Relaxed point defects in V2MgSi4O11HF (P1)

Each is one defect in a periodic cell, named by the atoms that it adds and removes. Nearby atoms may have rearranged, and its site needn't be the most stable one. Unless it was free, the lattice is the bulk crystal's, which may come from another functional.

One Si vacancy (F4H4Mg4O44Si15V8, net moment 2 μB), relaxed in r2SCAN+U:
79
Lattice="-10.6105 -0.0131 0.1166 5.3107 -9.2129 -0.0293 7.2531 -13.776 9.4894" pbc="T T T"
V 2.687 -7.658 0.009
V -0.016 -3.059 0.033
V 0.04 -9.206 0.058
V -2.639 -7.695 0.08
Mg -5.228 -6.153 0.134
Mg -0.026 -6.119 0.068
V -5.303 -3.157 0.15
Mg -7.934 -1.566 0.135
Mg -2.632 -1.543 0.074
V -5.219 -9.111 0.159
V -7.894 -4.532 0.17
V -2.648 -4.481 0.16
O -4.382 -4.551 0.937
O -7.026 -3.129 1.016
O -1.805 -3.084 1.001
O 3.633 -9.224 1.094
O -4.454 -7.735 1.053
O 0.9 -7.602 1.123
O 0.958 -4.603 1.133
O 0.924 -10.804 1.173
O -4.361 -10.708 1.222
O -1.755 -9.283 1.181
O -7.026 -6.055 1.229
O -1.744 -6.085 1.192
H 0.922 -7.637 2.084
Si 3.62 -9.191 2.741
Si 0.947 -10.744 2.816
Si -1.717 -9.224 2.813
Si -1.705 -6.127 2.832
Si 0.941 -4.566 2.779
Si -4.357 -10.723 2.864
Si -7.012 -6.11 2.882
O 3.588 -7.648 3.226
O 6.266 -12.248 3.262
O -0.377 -9.97 3.331
O 4.927 -9.958 3.292
O 2.263 -9.897 3.25
O -1.641 -7.681 3.3
O -0.358 -5.359 3.309
O 2.259 -5.351 3.291
H -0.224 -13.692 3.433
H 1.685 -12.813 3.385
O -3.036 -9.956 3.399
O 0.927 -12.209 3.499
H -3.847 -5.718 3.462
O -5.688 -5.441 3.514
O -2.945 -5.352 3.509
O 3.688 -15.311 6.222
O 5.053 -13.028 6.227
O -0.329 -17.694 6.282
O 2.321 -17.6 6.279
O 4.975 -17.629 6.281
O 7.627 -17.632 6.259
O -1.624 -15.367 6.306
O -2.903 -13.036 6.317
O 2.407 -12.981 6.281
O -4.244 -10.737 6.287
O 0.997 -10.721 6.251
O -0.249 -13.079 6.353
Si 8.985 -16.884 6.719
Si 6.383 -12.25 6.722
Si 1.025 -18.422 6.791
Si 6.302 -18.414 6.776
Si 3.657 -16.83 6.775
Si -1.594 -13.835 6.834
Si 3.725 -13.784 6.771
Si 1.065 -12.244 6.81
O 1.03 -18.448 8.438
O 6.317 -18.448 8.415
O 9.062 -16.869 8.361
O 3.647 -16.765 8.414
O 3.774 -13.814 8.409
O 1.124 -12.185 8.444
O 6.415 -12.202 8.359
F 3.762 -19.873 8.491
F 8.988 -19.811 8.516
F 1.063 -15.362 8.534
F 6.369 -15.201 8.488
O -1.609 -13.884 8.479
